Relaxed structures: HgGa4As4Se

A uniaxial stress strained HgGa4As4Se along [1-100]. Positive strain is tensile. Indices refer to the conventional cell of the ordered crystal (R3m). The atoms and the rest of the lattice relaxed, so that the only stress is the imposed one.

HgGa4As4Se (R3m), relaxed in HSE06 (VASP):
{"group": "R3m", "cell": {"a": 4.053, "c": 50.537}, "sites": [["As", "3a", 0, 0, 0.0505], ["As", "3a", 0, 0, 0.2442], ["As", "3a", 0, 0, 0.4483], ["As", "3a", 0, 0, 0.8462], ["Ga", "3a", 0, 0, 0.1954], ["Ga", "3a", 0, 0, 0.3995], ["Ga", "3a", 0, 0, 0.5931], ["Ga", "3a", 0, 0, 0.7975], ["Hg", "3a", 0, 0, 0.0001], ["Se", "3a", 0, 0, 0.6409]]}

HgGa4As4Se (R3m), relaxed in PBEsol (VASP):
{"group": "R3m", "cell": {"a": 4.042, "c": 50.345}, "sites": [["As", "3a", 0, 0, 0.0505], ["As", "3a", 0, 0, 0.2442], ["As", "3a", 0, 0, 0.4482], ["As", "3a", 0, 0, 0.8462], ["Ga", "3a", 0, 0, 0.1954], ["Ga", "3a", 0, 0, 0.3994], ["Ga", "3a", 0, 0, 0.5931], ["Ga", "3a", 0, 0, 0.7974], ["Hg", "3a", 0, 0, 0], ["Se", "3a", 0, 0, 0.6411]]}

HgGa4As4Se (R3m), +1.2% uniaxial strain along [1-100], relaxed in HSE06 (VASP):
{"group": "Cm", "cell": {"a": 7.104, "b": 4.038, "c": 16.986, "beta": 98.28}, "sites": [["As", "2a", 0.0509, 0.5, 0.655], ["As", "2a", 0.153, 0, 0.4612], ["As", "2a", 0.2548, 0.5, 0.2672], ["As", "2a", 0.4491, 0.5, 0.8483], ["Ga", "2a", 0.1012, 0.5, 0.8018], ["Ga", "2a", 0.2028, 0, 0.6078], ["Ga", "2a", 0.3049, 0.5, 0.4139], ["Ga", "2a", 0.407, 0, 0.2209], ["Hg", "2a", 0.0019, 0, 0.0001], ["Se", "2a", 0.3587, 0, 0.077]]}

HgGa4As4Se (R3m), +1.2% uniaxial strain along [1-100], relaxed in PBEsol (VASP):
{"group": "Cm", "cell": {"a": 7.086, "b": 4.028, "c": 16.925, "beta": 98.31}, "sites": [["As", "2a", 0.0512, 0.5, 0.6551], ["As", "2a", 0.1531, 0, 0.4612], ["As", "2a", 0.2547, 0.5, 0.267], ["As", "2a", 0.4492, 0.5, 0.8485], ["Ga", "2a", 0.1014, 0.5, 0.8021], ["Ga", "2a", 0.2031, 0, 0.6079], ["Ga", "2a", 0.305, 0.5, 0.4139], ["Ga", "2a", 0.4069, 0, 0.2207], ["Hg", "2a", 0.0015, 0, 0.0003], ["Se", "2a", 0.3582, 0, 0.0765]]}

HgGa4As4Se (R3m), +1.2% uniaxial strain along [1-100], relaxed in r2SCAN (VASP):
{"group": "Cm", "cell": {"a": 7.093, "b": 4.032, "c": 16.991, "beta": 98.29}, "sites": [["As", "2a", 0.0505, 0.5, 0.6547], ["As", "2a", 0.1535, 0, 0.4614], ["As", "2a", 0.2546, 0.5, 0.2679], ["As", "2a", 0.449, 0.5, 0.8475], ["Ga", "2a", 0.1011, 0.5, 0.8011], ["Ga", "2a", 0.2022, 0, 0.6076], ["Ga", "2a", 0.3054, 0.5, 0.4142], ["Ga", "2a", 0.4066, 0, 0.2216], ["Hg", "2a", 0.0021, 0, 0.999], ["Se", "2a", 0.3594, 0, 0.078]]}

HgGa4As4Se (R3m), +2.4% uniaxial strain along [1-100], relaxed in HSE06 (VASP):
{"group": "Cm", "cell": {"a": 7.188, "b": 4.026, "c": 16.969, "beta": 98.64}, "sites": [["As", "2a", 0.0505, 0.5, 0.6549], ["As", "2a", 0.1524, 0, 0.461], ["As", "2a", 0.2537, 0.5, 0.2669], ["As", "2a", 0.4488, 0.5, 0.8482], ["Ga", "2a", 0.1018, 0.5, 0.802], ["Ga", "2a", 0.2032, 0, 0.6079], ["Ga", "2a", 0.3051, 0.5, 0.414], ["Ga", "2a", 0.4067, 0, 0.221], ["Hg", "2a", 0.0037, 0, 0.0004], ["Se", "2a", 0.3583, 0, 0.0768]]}

HgGa4As4Se (R3m), +2.4% uniaxial strain along [1-100], relaxed in PBEsol (VASP):
{"group": "Cm", "cell": {"a": 7.17, "b": 4.014, "c": 16.905, "beta": 98.69}, "sites": [["As", "2a", 0.0506, 0.5, 0.655], ["As", "2a", 0.1523, 0, 0.461], ["As", "2a", 0.2536, 0.5, 0.2668], ["As", "2a", 0.4491, 0.5, 0.8484], ["Ga", "2a", 0.1023, 0.5, 0.8024], ["Ga", "2a", 0.2035, 0, 0.6081], ["Ga", "2a", 0.3051, 0.5, 0.414], ["Ga", "2a", 0.4069, 0, 0.2208], ["Hg", "2a", 0.0032, 0, 0.0006], ["Se", "2a", 0.3578, 0, 0.0762]]}

HgGa4As4Se (R3m), +2.4% uniaxial strain along [1-100], relaxed in r2SCAN (VASP):
{"group": "Cm", "cell": {"a": 7.177, "b": 4.019, "c": 16.971, "beta": 98.65}, "sites": [["As", "2a", 0.0503, 0.5, 0.6546], ["As", "2a", 0.1529, 0, 0.4613], ["As", "2a", 0.2535, 0.5, 0.2677], ["As", "2a", 0.4482, 0.5, 0.8475], ["Ga", "2a", 0.1012, 0.5, 0.8014], ["Ga", "2a", 0.203, 0, 0.6077], ["Ga", "2a", 0.3056, 0.5, 0.4143], ["Ga", "2a", 0.4065, 0, 0.2216], ["Hg", "2a", 0.0041, 0, 0.9994], ["Se", "2a", 0.3591, 0, 0.0778]]}

HgGa4As4Se (R3m), +3.6% uniaxial strain along [1-100], relaxed in HSE06 (VASP):
{"group": "Cm", "cell": {"a": 7.272, "b": 4.014, "c": 16.945, "beta": 98.97}, "sites": [["As", "2a", 0.0504, 0.5, 0.6548], ["As", "2a", 0.1517, 0, 0.4608], ["As", "2a", 0.2528, 0.5, 0.2667], ["As", "2a", 0.4479, 0.5, 0.8481], ["Ga", "2a", 0.1016, 0.5, 0.8022], ["Ga", "2a", 0.2039, 0, 0.6081], ["Ga", "2a", 0.3051, 0.5, 0.4141], ["Ga", "2a", 0.4067, 0, 0.221], ["Hg", "2a", 0.006, 0, 0.0008], ["Se", "2a", 0.3583, 0, 0.0765]]}

HgGa4As4Se (R3m), +3.6% uniaxial strain along [1-100], relaxed in PBEsol (VASP):
{"group": "Cm", "cell": {"a": 7.254, "b": 4.002, "c": 16.881, "beta": 99.05}, "sites": [["As", "2a", 0.0505, 0.5, 0.6549], ["As", "2a", 0.1517, 0, 0.4608], ["As", "2a", 0.2526, 0.5, 0.2665], ["As", "2a", 0.4484, 0.5, 0.8483], ["Ga", "2a", 0.1024, 0.5, 0.8026], ["Ga", "2a", 0.2042, 0, 0.6083], ["Ga", "2a", 0.3054, 0.5, 0.4141], ["Ga", "2a", 0.4067, 0, 0.2209], ["Hg", "2a", 0.0051, 0, 0.001], ["Se", "2a", 0.3575, 0, 0.0759]]}

HgGa4As4Se (R3m), +3.6% uniaxial strain along [1-100], relaxed in r2SCAN (VASP):
{"group": "Cm", "cell": {"a": 7.261, "b": 4.008, "c": 16.948, "beta": 98.98}, "sites": [["As", "2a", 0.0504, 0.5, 0.6545], ["As", "2a", 0.1518, 0, 0.4611], ["As", "2a", 0.2528, 0.5, 0.2674], ["As", "2a", 0.4478, 0.5, 0.8474], ["Ga", "2a", 0.1014, 0.5, 0.8017], ["Ga", "2a", 0.2038, 0, 0.6079], ["Ga", "2a", 0.3051, 0.5, 0.4143], ["Ga", "2a", 0.4066, 0, 0.2217], ["Hg", "2a", 0.006, 0, 0.9998], ["Se", "2a", 0.3588, 0, 0.0774]]}

HgGa4As4Se (R3m), +3.6% uniaxial strain along [1-100], other dimensions held, relaxed in HSE06 (VASP):
{"group": "Cm", "cell": {"a": 7.272, "b": 4.053, "c": 17.018, "beta": 98.19}, "sites": [["As", "2a", 0.05, 0.5, 0.6549], ["As", "2a", 0.1524, 0, 0.4609], ["As", "2a", 0.2545, 0.5, 0.2667], ["As", "2a", 0.4479, 0.5, 0.8484], ["Ga", "2a", 0.1014, 0.5, 0.8023], ["Ga", "2a", 0.2033, 0, 0.608], ["Ga", "2a", 0.3056, 0.5, 0.4139], ["Ga", "2a", 0.4082, 0, 0.2208], ["Hg", "2a", 0.0039, 0, 0.0008], ["Se", "2a", 0.3572, 0, 0.0765]]}

HgGa4As4Se (R3m), +3.6% uniaxial strain along [1-100], other dimensions held, relaxed in PBEsol (VASP):
{"group": "Cm", "cell": {"a": 7.254, "b": 4.042, "c": 16.955, "beta": 98.2}, "sites": [["As", "2a", 0.0501, 0.5, 0.655], ["As", "2a", 0.1523, 0, 0.4609], ["As", "2a", 0.2545, 0.5, 0.2665], ["As", "2a", 0.4478, 0.5, 0.8486], ["Ga", "2a", 0.1017, 0.5, 0.8026], ["Ga", "2a", 0.2036, 0, 0.6082], ["Ga", "2a", 0.3058, 0.5, 0.4139], ["Ga", "2a", 0.4084, 0, 0.2206], ["Hg", "2a", 0.0036, 0, 0.0011], ["Se", "2a", 0.3567, 0, 0.0759]]}

HgGa4As4Se (R3m), +3.6% uniaxial strain along [1-100], other dimensions held, relaxed in r2SCAN (VASP):
{"group": "Cm", "cell": {"a": 7.261, "b": 4.046, "c": 17.021, "beta": 98.17}, "sites": [["As", "2a", 0.0501, 0.5, 0.6546], ["As", "2a", 0.1526, 0, 0.4611], ["As", "2a", 0.255, 0.5, 0.2674], ["As", "2a", 0.4474, 0.5, 0.8476], ["Ga", "2a", 0.101, 0.5, 0.8016], ["Ga", "2a", 0.2034, 0, 0.6078], ["Ga", "2a", 0.3059, 0.5, 0.4142], ["Ga", "2a", 0.4086, 0, 0.2216], ["Hg", "2a", 0.0031, 0, 0.9998], ["Se", "2a", 0.3574, 0, 0.0776]]}
